Relaxed structures: Fm-3m KF(100) on I4/mmm Ba2ZrS4(001)

9 cells of KF(100) on 5 of Ba2ZrS4(001), with [01-1] along [2-10]; the film is strained by −0.9% and −0.9% in the plane and +0.6% along its normal. The learned potential PET-MAD placed the film on the substrate, for up to three pairs of terminations. DFT then relaxed up to 6 Å on each side of the interface, with the rest of the substrate held and the rest of the film rigid, and the same atoms of each slab alone.

The interface (30 Ba, 63 F, 63 K, 60 S and 15 Zr atoms), relaxed in r2SCAN+rVV10:
231
Lattice="4.9585 9.917 0 -9.917 4.9585 0 0 0 53.76" pbc="T T F"
S -4.964 4.953 6.947
S -0.006 4.953 6.947
S -4.964 9.911 6.947
S -0.006 9.911 6.947
S 4.952 9.911 6.947
Ba -2.472 2.478 7.381
Ba -7.431 7.436 7.381
Ba -2.472 7.436 7.381
Ba 2.486 7.436 7.381
Ba -2.472 12.395 7.381
S -4.952 2.477 9.52
S 0.006 2.477 9.52
Zr -9.914 4.956 9.485
S -7.437 4.956 9.52
Zr -4.955 4.956 9.485
S -2.478 4.956 9.52
Zr 0.003 4.956 9.485
S -4.952 7.435 9.52
S 0.006 7.435 9.52
S -7.437 9.915 9.52
Zr -4.955 9.915 9.485
S -2.478 9.915 9.52
Zr 0.003 9.915 9.485
S 2.48 9.915 9.52
S -4.952 12.393 9.52
Ba -2.479 2.479 11.756
Ba -7.438 7.438 11.756
Ba -2.479 7.438 11.756
Ba 2.479 7.438 11.756
Ba -2.479 12.396 11.756
S 0 0 12.099
S -4.958 4.958 12.099
S 0 4.958 12.099
S -4.958 9.917 12.099
S 0 9.917 12.099
S -2.479 2.479 14.822
S -7.438 7.438 14.822
S -2.479 7.438 14.822
S 2.479 7.438 14.822
S -2.479 12.396 14.822
Ba 0 0 15.165
Ba -4.958 4.958 15.165
Ba 0 4.958 15.165
Ba -4.958 9.917 15.165
Ba 0 9.917 15.165
S -4.958 2.479 17.402
Zr -2.479 2.479 17.402
S 0 2.479 17.402
S -7.438 4.958 17.402
S -2.479 4.958 17.402
S 2.479 4.958 17.402
Zr -7.438 7.438 17.402
S -4.959 7.438 17.402
Zr -2.479 7.438 17.402
S 0 7.438 17.402
Zr 2.479 7.438 17.402
S -2.479 9.917 17.402
S 2.479 9.917 17.402
S -4.958 12.396 17.402
Zr -2.479 12.396 17.402
Ba 0 0 19.638
Ba -4.958 4.958 19.638
Ba 0 4.958 19.638
Ba -4.958 9.917 19.638
Ba 0 9.917 19.638
S -2.479 2.479 19.981
S -7.438 7.438 19.981
S -2.479 7.438 19.981
S 2.479 7.438 19.981
S -2.479 12.396 19.981
S 0 0 22.704
S -4.958 4.958 22.704
S 0 4.958 22.704
S -4.958 9.917 22.704
S 0 9.917 22.704
Ba -2.479 2.479 23.047
Ba -7.438 7.438 23.047
Ba -2.479 7.438 23.047
Ba 2.479 7.438 23.047
Ba -2.479 12.396 23.047
S 0.028 2.482 25.316
Zr -4.947 4.943 25.293
S -2.475 4.935 25.309
Zr -9.899 4.969 25.29
S -7.426 4.96 25.257
Zr 0.002 4.959 25.348
S 2.479 4.98 25.321
S -4.955 7.438 25.289
S -0.017 7.436 25.314
Zr -4.966 9.932 25.294
S -2.487 9.914 25.262
Zr -0.012 9.909 25.297
S 2.482 9.922 25.289
S -4.961 12.406 25.254
S 0.003 12.387 25.265
Ba -2.488 12.397 27.312
Ba -2.375 2.345 27.545
Ba -2.608 7.344 27.538
Ba -7.284 7.523 27.546
Ba 2.404 7.586 27.54
S -4.992 4.913 27.854
S -0.015 4.959 27.928
S -0.047 9.946 27.859
S -4.922 9.976 27.856
S -4.901 14.836 27.85
F -1.92 1.953 30.124
F -2.985 6.935 30.128
F -6.865 7.962 30.122
F 2.011 7.989 30.125
K 0.599 2.458 30.714
K -2.451 4.42 30.703
K 2.588 5.531 30.703
K -0.512 7.497 30.692
K 4.291 9.103 30.749
K -4.069 9.223 30.746
K 0.77 10.76 30.749
K -5.727 5.702 30.752
F -4.869 3.292 31.09
F -8.174 4.997 31.082
F -1.637 9.923 31.092
F -4.902 11.631 31.083
K -2.406 12.426 31.05
F 0.069 4.984 31.201
K -1.632 1.728 33.505
F 0.841 2.48 33.499
F -2.434 4.196 33.498
F 2.565 5.763 33.497
F -5.657 5.853 33.489
K -3.19 6.668 33.499
F -0.726 7.479 33.497
K -6.609 8.247 33.503
K 1.747 8.226 33.498
F -4.144 9.062 33.485
F 4.143 9.18 33.487
F 0.933 10.693 33.487
K -4.883 3.316 33.576
K -8.194 4.991 33.572
K 0.063 4.982 33.62
K -1.606 9.927 33.577
K -4.905 11.603 33.573
F -2.415 12.42 33.616
F -1.592 1.674 36.184
K 0.888 2.5 36.184
F -4.897 3.326 36.184
K -2.418 4.153 36.184
F -8.203 4.979 36.184
F 0.061 4.979 36.184
K -5.724 5.806 36.184
K 2.54 5.806 36.184
F -3.245 6.632 36.184
K -0.765 7.458 36.184
F -6.55 8.285 36.184
F 1.714 8.285 36.184
K -4.071 9.111 36.184
K 4.193 9.111 36.184
F -1.592 9.938 36.184
K 0.887 10.764 36.184
F -4.897 11.591 36.184
K -2.418 12.417 36.184
K -1.592 1.674 38.837
F 0.888 2.5 38.837
K -4.897 3.326 38.837
F -2.418 4.153 38.837
K -8.203 4.979 38.837
K 0.061 4.979 38.837
F -5.724 5.806 38.837
F 2.54 5.806 38.837
K -3.245 6.632 38.837
F -0.765 7.458 38.837
K -6.55 8.285 38.837
K 1.714 8.285 38.837
F -4.071 9.111 38.837
F 4.193 9.111 38.837
K -1.592 9.938 38.837
F 0.887 10.764 38.837
K -4.897 11.591 38.837
F -2.418 12.417 38.837
F -1.592 1.674 41.491
K 0.888 2.5 41.491
F -4.897 3.326 41.491
K -2.418 4.153 41.491
F -8.203 4.979 41.491
F 0.061 4.979 41.491
K -5.724 5.806 41.491
K 2.54 5.806 41.491
F -3.245 6.632 41.491
K -0.765 7.458 41.491
F -6.55 8.285 41.491
F 1.714 8.285 41.491
K -4.071 9.111 41.491
K 4.193 9.111 41.491
F -1.592 9.938 41.491
K 0.887 10.764 41.491
F -4.897 11.591 41.491
K -2.418 12.417 41.491
K -1.583 1.681 44.146
K -4.889 3.334 44.146
K -8.194 4.987 44.146
K 0.07 4.987 44.146
K -3.236 6.639 44.146
K -6.541 8.292 44.146
K 1.723 8.292 44.146
K -1.583 9.945 44.146
K -4.889 11.598 44.146
F 0.891 2.505 44.156
F -2.415 4.158 44.156
F -5.721 5.811 44.156
F 2.544 5.811 44.156
F -0.762 7.464 44.156
F -4.068 9.117 44.156
F 4.196 9.117 44.156
F 0.891 10.77 44.156
F -2.415 12.422 44.156
F -1.593 1.672 46.779
K 0.887 2.499 46.803
F -4.899 3.325 46.779
K -2.419 4.152 46.803
F -8.205 4.978 46.779
F 0.059 4.978 46.779
K -5.725 5.805 46.803
K 2.539 5.805 46.803
F -3.246 6.631 46.779
K -0.766 7.458 46.803
F -6.552 8.284 46.779
F 1.712 8.283 46.779
K -4.072 9.111 46.803
K 4.192 9.111 46.803
F -1.593 9.936 46.779
K 0.887 10.763 46.803
F -4.899 11.589 46.779
K -2.419 12.416 46.803

The strained slab of Fm-3m KF(100) alone (63 F and 63 K atoms), relaxed in r2SCAN+rVV10:
126
Lattice="4.9585 9.917 0 -9.917 4.9585 0 0 0 30.24" pbc="T T F"
F -1.58 1.678 7.173
K 0.9 2.504 7.155
F -4.885 3.331 7.173
K -2.406 4.157 7.155
F -8.191 4.984 7.173
F 0.073 4.983 7.173
K -5.711 5.81 7.155
K 2.553 5.81 7.155
F -3.233 6.636 7.173
K -0.753 7.463 7.155
F -6.538 8.289 7.173
F 1.726 8.289 7.173
K -4.059 9.116 7.155
K 4.205 9.116 7.155
F -1.58 9.942 7.173
K 0.9 10.769 7.155
F -4.885 11.595 7.173
K -2.406 12.421 7.155
K -1.579 1.678 9.814
F 0.9 2.505 9.807
K -4.885 3.331 9.814
F -2.406 4.158 9.807
K -8.19 4.984 9.814
K 0.074 4.984 9.814
F -5.712 5.811 9.807
F 2.552 5.811 9.807
K -3.232 6.637 9.814
F -0.753 7.463 9.807
K -6.538 8.29 9.814
K 1.727 8.29 9.814
F -4.059 9.116 9.807
F 4.205 9.116 9.807
K -1.579 9.942 9.814
F 0.899 10.769 9.807
K -4.885 11.595 9.814
F -2.406 12.422 9.807
F -1.579 1.678 12.466
K 0.9 2.504 12.466
F -4.884 3.331 12.466
K -2.405 4.157 12.466
F -8.19 4.984 12.466
F 0.074 4.984 12.466
K -5.711 5.81 12.466
K 2.553 5.81 12.466
F -3.232 6.636 12.466
K -0.752 7.463 12.466
F -6.537 8.289 12.466
F 1.727 8.289 12.466
K -4.058 9.116 12.466
K 4.206 9.116 12.466
F -1.579 9.942 12.466
K 0.901 10.768 12.466
F -4.884 11.595 12.466
K -2.405 12.421 12.466
K -1.579 1.678 15.12
F 0.9 2.504 15.12
K -4.884 3.331 15.12
F -2.405 4.157 15.12
K -8.19 4.984 15.12
K 0.074 4.984 15.12
F -5.711 5.81 15.12
F 2.553 5.81 15.12
K -3.232 6.636 15.12
F -0.752 7.463 15.12
K -6.537 8.289 15.12
K 1.727 8.289 15.12
F -4.058 9.116 15.12
F 4.206 9.116 15.12
K -1.579 9.942 15.12
F 0.901 10.768 15.12
K -4.884 11.595 15.12
F -2.405 12.421 15.12
F -1.579 1.678 17.773
K 0.9 2.504 17.773
F -4.884 3.331 17.773
K -2.405 4.157 17.773
F -8.19 4.984 17.773
F 0.074 4.984 17.773
K -5.711 5.81 17.773
K 2.553 5.81 17.773
F -3.232 6.636 17.773
K -0.752 7.463 17.773
F -6.537 8.289 17.773
F 1.727 8.289 17.773
K -4.058 9.116 17.773
K 4.206 9.116 17.773
F -1.579 9.942 17.773
K 0.901 10.768 17.773
F -4.884 11.595 17.773
K -2.405 12.421 17.773
K -1.57 1.685 20.428
F 0.904 2.51 20.439
K -4.876 3.338 20.428
F -2.402 4.163 20.439
K -8.181 4.991 20.428
K 0.083 4.991 20.428
F -5.708 5.816 20.439
F 2.557 5.815 20.439
K -3.223 6.644 20.428
F -0.749 7.468 20.439
K -6.528 8.297 20.428
K 1.736 8.297 20.428
F -4.055 9.121 20.439
F 4.209 9.121 20.439
K -1.57 9.949 20.428
F 0.904 10.774 20.439
K -4.876 11.602 20.428
F -2.402 12.427 20.439
F -1.581 1.677 23.062
K 0.9 2.504 23.085
F -4.886 3.329 23.062
K -2.406 4.157 23.085
F -8.192 4.982 23.062
F 0.072 4.982 23.062
K -5.712 5.809 23.085
K 2.553 5.809 23.085
F -3.233 6.635 23.062
K -0.753 7.462 23.085
F -6.539 8.288 23.062
F 1.725 8.288 23.062
K -4.059 9.115 23.085
K 4.205 9.115 23.085
F -1.581 9.941 23.062
K 0.9 10.768 23.085
F -4.886 11.594 23.062
K -2.406 12.421 23.085
